Relaxed structures: R-3m RbLuO2(10-11) on Pnma YScO3(100)

4 cells of RbLuO2(10-11) on 2 of YScO3(100), with [2-31-1] along [010]; the film is strained by +1.8% and −4.3% in the plane and +0.4% along its normal. The learned potential PET-MAD placed the film on the substrate, for up to three pairs of terminations. DFT then relaxed up to 6 Å on each side of the interface, with the rest of the substrate held and the rest of the film rigid, and the same atoms of each slab alone.

The interface (28 Lu, 140 O, 28 Rb, 28 Sc and 28 Y atoms), relaxed in r2SCAN+rVV10:
252
Lattice="0 7.8883 0 -10.8338 0 0 0 0 56" pbc="T T F"
O -7.402 0.138 7.449
O -1.985 0.138 7.449
O -7.402 3.809 7.447
O -1.985 3.809 7.447
O -10.26 1.974 7.895
O -4.843 1.974 7.895
Y -8.038 5.918 8.121
Y -2.621 5.918 8.121
Sc -5.586 0.116 8.305
Sc -0.169 0.116 8.305
Sc -5.587 3.831 8.304
Sc -0.17 3.831 8.304
Y -8.18 1.975 8.459
Y -2.763 1.975 8.459
O -5.923 5.918 8.458
O -0.506 5.918 8.458
O -9.261 4.487 9.404
O -3.844 4.487 9.404
O -9.26 7.346 9.404
O -3.843 7.346 9.404
O -6.433 0.506 10.053
O -1.016 0.506 10.053
O -6.435 3.435 10.051
O -1.018 3.435 10.051
O -8.845 1.973 10.726
O -3.428 1.973 10.726
Y -10.686 5.917 10.72
Y -5.269 5.917 10.72
Sc -8.161 0.02 11.089
Sc -2.744 0.02 11.089
Sc -8.161 3.925 11.089
Sc -2.744 3.925 11.089
O -7.448 5.917 11.336
O -2.031 5.917 11.336
Y -5.531 1.973 11.479
Y -0.114 1.973 11.479
O -9.79 4.484 12.234
O -4.373 4.484 12.234
O -9.788 7.349 12.235
O -4.371 7.349 12.235
O -7.1 0.532 12.845
O -1.683 0.532 12.845
O -7.1 3.413 12.845
O -1.683 3.413 12.845
O -10.132 1.972 13.621
O -4.715 1.972 13.621
Y -8.228 5.916 13.583
Y -2.811 5.916 13.583
Sc -5.417 0 13.947
Sc 0 0 13.947
Sc -5.417 3.944 13.947
Sc 0 3.944 13.947
Y -8.023 1.972 14.311
Y -2.606 1.972 14.311
O -6.119 5.916 14.273
O -0.702 5.916 14.273
O -9.151 4.476 15.049
O -3.734 4.476 15.049
O -9.151 7.357 15.049
O -3.734 7.357 15.049
O -6.442 0.532 15.703
O -1.025 0.532 15.703
O -6.442 3.413 15.703
O -1.025 3.413 15.703
Y -10.731 5.916 16.441
Y -5.314 5.916 16.441
O -8.827 1.972 16.478
O -3.41 1.972 16.478
Sc -8.125 0 16.804
Sc -2.708 0 16.804
Sc -8.125 3.944 16.804
Sc -2.708 3.944 16.804
O -7.423 5.916 17.13
O -2.006 5.916 17.13
Y -5.519 1.972 17.168
Y -0.103 1.972 17.168
O -9.809 4.476 17.906
O -4.392 4.476 17.906
O -9.809 7.357 17.906
O -4.392 7.357 17.906
O -7.1 0.532 18.56
O -1.683 0.532 18.56
O -7.1 3.413 18.56
O -1.683 3.413 18.56
O -10.132 1.972 19.336
O -4.715 1.972 19.336
Y -8.228 5.916 19.298
Y -2.811 5.916 19.298
Sc -5.417 0 19.662
Sc 0 0 19.662
Sc -5.417 3.944 19.662
Sc 0 3.944 19.662
Y -8.023 1.972 20.026
Y -2.606 1.972 20.026
O -6.119 5.916 19.988
O -0.702 5.916 19.988
O -9.151 4.476 20.763
O -3.734 4.476 20.763
O -9.151 7.357 20.763
O -3.734 7.357 20.763
O -6.463 0.437 21.387
O -1.045 0.644 21.396
O -6.48 3.313 21.362
O -1.02 3.54 21.434
Y -10.713 5.783 22.115
Y -5.325 6.049 22.128
O -8.826 1.924 22.281
O -3.367 2.032 22.258
Sc -2.673 0.026 22.542
Sc -8.084 3.925 22.548
Sc -2.699 4.001 22.537
Sc -8.122 7.815 22.494
Y -5.541 1.84 22.875
Y -0.124 2.143 22.914
O -7.415 5.869 22.901
O -1.946 5.964 22.905
O -4.479 7.576 23.507
O -9.883 4.311 23.566
O -4.294 4.714 23.602
O -9.743 7.166 23.593
O -7.066 0.487 24.182
O -6.95 3.373 24.196
O -1.658 0.482 24.328
O -1.705 3.475 24.371
O -10.342 1.888 25.099
O -4.885 2.069 25.069
Sc -5.26 4.135 25.141
Y -2.635 5.928 25.123
Sc -10.72 7.739 25.126
Y -8.265 5.87 25.175
Y -8.155 1.856 25.486
Sc -5.446 7.824 25.462
Sc -10.816 3.891 25.615
Y -2.905 1.921 25.668
O -6.164 5.884 25.73
O -0.523 5.982 25.978
O -8.884 3.941 26.069
O -3.592 7.555 26.185
O -9.051 7.797 26.345
O -3.622 4.33 26.436
O -6.441 0.777 27.116
Rb -6.814 3.948 27.549
Rb -0.723 0.899 27.556
O -0.632 3.651 27.59
O -3.205 1.849 27.889
O -8.479 5.733 28.12
Lu -2.632 3.839 28.508
Lu -10.58 5.603 28.53
Lu -8.102 7.741 28.479
Rb -4.605 6.439 28.555
Lu -5.214 1.793 28.718
O -1.85 5.72 29.281
O -10.114 7.662 29.327
O -7.34 1.852 29.437
O -4.717 3.746 29.389
Rb -10.028 2.493 29.866
Rb -2.182 0.377 30.131
Rb -7.408 4.541 30.312
O -4.787 1.091 30.615
O -2.107 3.149 30.578
O -10.217 5.083 30.603
O -7.539 7.148 30.568
Lu -6.875 1.12 31.444
Lu -1.46 5.089 31.41
Lu -9.594 7.08 31.428
Lu -4.155 3.172 31.47
O -8.971 1.136 32.247
O -0.819 7.042 32.245
O -6.213 3.089 32.281
O -3.519 5.077 32.255
Rb -0.885 1.829 32.886
Rb -9.011 3.801 32.886
Rb -6.302 5.773 32.886
Rb -3.594 7.745 32.886
O -6.368 0.488 33.526
O -3.659 2.46 33.526
O -0.951 4.432 33.526
O -9.076 6.405 33.526
Lu -8.47 0.51 34.329
Lu -5.762 2.483 34.329
Lu -3.054 4.455 34.329
Lu -0.345 6.427 34.329
O -10.571 0.537 35.133
O -7.863 2.509 35.133
O -5.154 4.481 35.133
O -2.446 6.454 35.133
Rb -2.51 1.172 35.779
Rb -10.636 3.144 35.779
Rb -7.927 5.116 35.779
Rb -5.219 7.088 35.779
O -5.285 1.803 36.418
O -2.576 3.775 36.418
O -10.701 5.747 36.418
O -7.993 7.719 36.418
Lu -7.387 1.825 37.222
Lu -4.679 3.797 37.222
Lu -1.97 5.769 37.222
Lu -10.096 7.742 37.222
O -9.488 1.852 38.026
O -6.78 3.824 38.026
O -4.071 5.796 38.026
O -1.363 7.768 38.026
Rb -4.136 0.515 38.671
Rb -1.427 2.487 38.671
Rb -9.553 4.459 38.671
Rb -6.844 6.431 38.671
O -6.91 1.146 39.311
O -4.201 3.118 39.311
O -1.493 5.09 39.311
O -9.618 7.062 39.311
Lu -9.012 1.168 40.115
Lu -6.304 3.14 40.115
Lu -3.595 5.112 40.115
Lu -0.887 7.084 40.115
O -0.279 1.195 40.919
O -8.405 3.167 40.919
O -5.696 5.139 40.919
O -2.988 7.111 40.919
Rb -3.053 1.83 41.564
Rb -0.344 3.802 41.564
Rb -8.469 5.774 41.564
Rb -5.761 7.746 41.564
O -8.519 0.536 42.204
O -5.812 2.509 42.197
O -3.102 4.48 42.204
O -0.395 6.453 42.197
Lu -10.61 0.526 43.003
Lu -7.887 2.503 43.003
Lu -5.193 4.47 43.003
Lu -2.47 6.447 43.003
O -1.89 0.575 43.828
O -9.999 2.534 43.797
O -7.307 4.519 43.828
O -4.582 6.478 43.797
Rb -4.715 1.231 44.74
Rb -10.132 5.175 44.74
Rb -2.016 3.202 44.781
Rb -7.433 7.146 44.781
O -7.389 1.899 45.081
O -4.733 3.852 45.069
O -1.972 5.844 45.081
O -10.149 7.796 45.069
Lu -1.462 0.01 45.849
Lu -9.542 1.915 45.776
Lu -6.879 3.954 45.849
Lu -4.125 5.859 45.776
O -0.615 1.799 46.731
O -8.822 3.696 46.739
O -6.032 5.744 46.731
O -3.405 7.64 46.739
Rb -10.832 3.722 48.478
Rb -5.415 7.667 48.478

The strained slab of R-3m RbLuO2(10-11) alone (28 Lu, 56 O and 28 Rb atoms), relaxed in r2SCAN+rVV10:
112
Lattice="0 7.8883 0 -10.8338 0 0 0 0 35.84" pbc="T T F"
Rb -6.442 5.614 7.048
Rb -1.017 1.659 7.06
O -3.23 1.936 8.469
O -0.601 3.826 8.488
O -8.648 5.883 8.467
O -6.02 7.772 8.486
Lu -5.18 1.688 9.342
Lu -10.598 5.632 9.342
Lu -2.529 3.744 9.406
Lu -7.947 7.689 9.406
O -7.318 1.788 10.084
O -4.672 3.746 10.053
O -1.9 5.732 10.083
O -10.089 7.691 10.054
Rb -1.929 0.473 10.483
Rb -10.034 2.458 10.459
Rb -7.346 4.418 10.478
Rb -4.617 6.402 10.454
O -4.761 1.15 11.34
O -10.178 5.095 11.34
O -2.078 3.134 11.362
O -7.495 7.078 11.361
Lu -6.869 1.181 12.161
Lu -4.176 3.15 12.161
Lu -1.452 5.125 12.161
Lu -9.593 7.094 12.161
O -8.947 1.156 12.938
O -6.238 3.127 12.945
O -3.53 5.1 12.938
O -0.821 7.072 12.945
Rb -0.884 1.856 13.576
Rb -9.01 3.828 13.576
Rb -6.301 5.8 13.576
Rb -3.593 7.772 13.576
O -6.367 0.515 14.216
O -3.658 2.487 14.216
O -0.95 4.459 14.216
O -9.075 6.431 14.216
Lu -8.47 0.537 15.019
Lu -5.761 2.509 15.019
Lu -3.053 4.481 15.019
Lu -0.344 6.453 15.019
O -10.57 0.564 15.823
O -7.862 2.536 15.823
O -5.154 4.508 15.823
O -2.445 6.48 15.823
Rb -2.51 1.198 16.468
Rb -10.635 3.171 16.468
Rb -7.927 5.143 16.468
Rb -5.218 7.115 16.468
O -5.284 1.83 17.108
O -2.575 3.802 17.108
O -10.7 5.774 17.108
O -7.992 7.746 17.108
Lu -7.386 1.852 17.912
Lu -4.678 3.824 17.912
Lu -1.97 5.796 17.912
Lu -10.095 7.768 17.912
O -9.487 1.879 18.716
O -6.779 3.851 18.716
O -4.07 5.823 18.716
O -1.362 7.795 18.716
Rb -4.135 0.541 19.361
Rb -1.427 2.513 19.361
Rb -9.552 4.486 19.361
Rb -6.843 6.458 19.361
O -6.909 1.173 20.001
O -4.2 3.145 20.001
O -1.492 5.117 20.001
O -9.617 7.089 20.001
Lu -9.012 1.195 20.805
Lu -6.303 3.167 20.805
Lu -3.595 5.139 20.805
Lu -0.886 7.111 20.805
O -0.279 1.222 21.609
O -8.404 3.194 21.609
O -5.695 5.166 21.609
O -2.987 7.138 21.609
Rb -3.052 1.856 22.254
Rb -0.343 3.828 22.254
Rb -8.469 5.8 22.254
Rb -5.76 7.772 22.254
O -8.518 0.563 22.895
O -5.811 2.535 22.887
O -3.101 4.507 22.895
O -0.394 6.48 22.887
Lu -10.609 0.553 23.693
Lu -7.886 2.529 23.693
Lu -5.192 4.497 23.693
Lu -2.469 6.473 23.693
O -1.89 0.601 24.518
O -9.998 2.561 24.487
O -7.306 4.545 24.518
O -4.582 6.505 24.487
Rb -4.714 1.257 25.43
Rb -10.131 5.202 25.43
Rb -2.016 3.229 25.471
Rb -7.433 7.173 25.471
O -7.388 1.926 25.771
O -4.732 3.878 25.759
O -1.971 5.87 25.771
O -10.149 7.822 25.759
Lu -1.461 0.037 26.54
Lu -9.541 1.942 26.466
Lu -6.878 3.981 26.54
Lu -4.124 5.886 26.466
O -0.614 1.826 27.421
O -8.822 3.723 27.429
O -6.031 5.77 27.421
O -3.405 7.667 27.429
Rb -10.831 3.749 29.168
Rb -5.414 7.693 29.168
